Relaxed structures from a DFT study of gaseous GaCl3(NHMe2); name: trichloro(dimethylamine)gallium

They can include metastable forms and fragments. An ion may have rearranged or come apart. Learned potentials proposed many of the starting structures.

The neutral form of GaCl3(NHMe2) (2 C, 3 Cl, 1 Ga, 7 H and 1 N atoms, singlet), relaxed in ωB97X-D3(BJ):
14
pbc="F F F"
Ga -1.758 -0.261 0.056
Cl -1.722 -1.085 -1.935
Cl -2.162 -1.653 1.652
Cl -2.697 1.668 0.272
C 0.689 1.212 -0.587
N 0.213 0.188 0.369
C 1.053 -1.03 0.349
H 0.057 2.105 -0.502
H 1.74 1.472 -0.387
H 0.597 0.807 -1.604
H 0.235 0.583 1.307
H 0.681 -1.736 1.103
H 2.106 -0.779 0.552
H 0.97 -1.493 -0.643

The cation of GaCl3(NHMe2) (2 C, 3 Cl, 1 Ga, 7 H and 1 N atoms, charge +1, doublet), relaxed in ωB97X-D3(BJ):
14
pbc="F F F"
Ga -3.185 -0.032 0.011
Cl -1.856 -0.443 -1.594
Cl -2.092 0.391 1.802
Cl -5.256 -0.019 -0.095
C 1.294 1.251 -0.32
N 0.813 0.055 0.305
C 1.43 -1.23 0.164
H 0.818 2.131 0.13
H 2.392 1.296 -0.246
H 1.028 1.203 -1.396
H -0.075 0.105 0.825
H 0.726 -1.894 -0.373
H 1.584 -1.665 1.168
H 2.378 -1.15 -0.381

The anion of GaCl3(NHMe2) (2 C, 3 Cl, 1 Ga, 7 H and 1 N atoms, charge -1, doublet), relaxed in ωB97X-D3(BJ):
14
pbc="F F F"
Ga -1.99 -0.148 0.015
Cl -1.503 -0.673 -2.291
Cl -1.843 -0.871 2.373
Cl -2.343 2.114 0.155
C 0.817 1.086 -0.506
N 0.147 0.07 0.311
C 0.803 -1.24 0.225
H 0.31 2.049 -0.369
H 1.885 1.177 -0.232
H 0.73 0.795 -1.562
H 0.109 0.356 1.286
H 0.292 -1.937 0.903
H 1.872 -1.173 0.502
H 0.714 -1.606 -0.808

The neutral form of GaCl2(NHMe2) (2 C, 2 Cl, 1 Ga, 7 H and 1 N atoms, doublet), relaxed in ωB97X-D3(BJ):
13
pbc="F F F"
Ga -2.001 0.363 0.202
Cl -2.017 0.31 -1.998
Cl -1.946 2.391 1.056
C 0.922 0.849 -0.212
N 0.038 -0.106 0.491
C 0.314 -1.505 0.114
H 1.981 0.619 -0.013
H 0.725 0.777 -1.289
H 0.688 1.867 0.123
H 0.176 0.007 1.492
H 1.372 -1.763 0.285
H -0.327 -2.178 0.7
H 0.076 -1.632 -0.951

The cation of GaCl2(NHMe2) (2 C, 2 Cl, 1 Ga, 7 H and 1 N atoms, charge +1, singlet), relaxed in ωB97X-D3(BJ):
13
pbc="F F F"
Ga -1.531 0.552 -0.882
Cl -2.728 -1.102 -0.516
Cl -1.734 2.354 -1.887
C 0.975 -0.821 -0.673
N 0.258 0.343 -0.067
C 0.152 0.223 1.42
H 1.081 -0.665 -1.756
H 1.971 -0.919 -0.22
H 0.393 -1.733 -0.483
H 0.785 1.19 -0.282
H -0.326 1.124 1.83
H -0.451 -0.661 1.663
H 1.156 0.114 1.855

The anion of GaCl2(NHMe2) (2 C, 2 Cl, 1 Ga, 7 H and 1 N atoms, charge -1, singlet), relaxed in ωB97X-D3(BJ):
13
pbc="F F F"
Ga -2.001 -0.54 -1.209
Cl -3.046 0.45 0.777
Cl -1.51 1.582 -2.321
C 1.249 0.172 -0.749
N 0.049 0.092 0.064
C 0.208 -0.667 1.292
H 1.041 0.798 -1.628
H 2.119 0.587 -0.197
H 1.519 -0.84 -1.099
H -0.347 1.008 0.241
H -0.736 -0.631 1.854
H 0.424 -1.72 1.042
H 1.032 -0.289 1.932
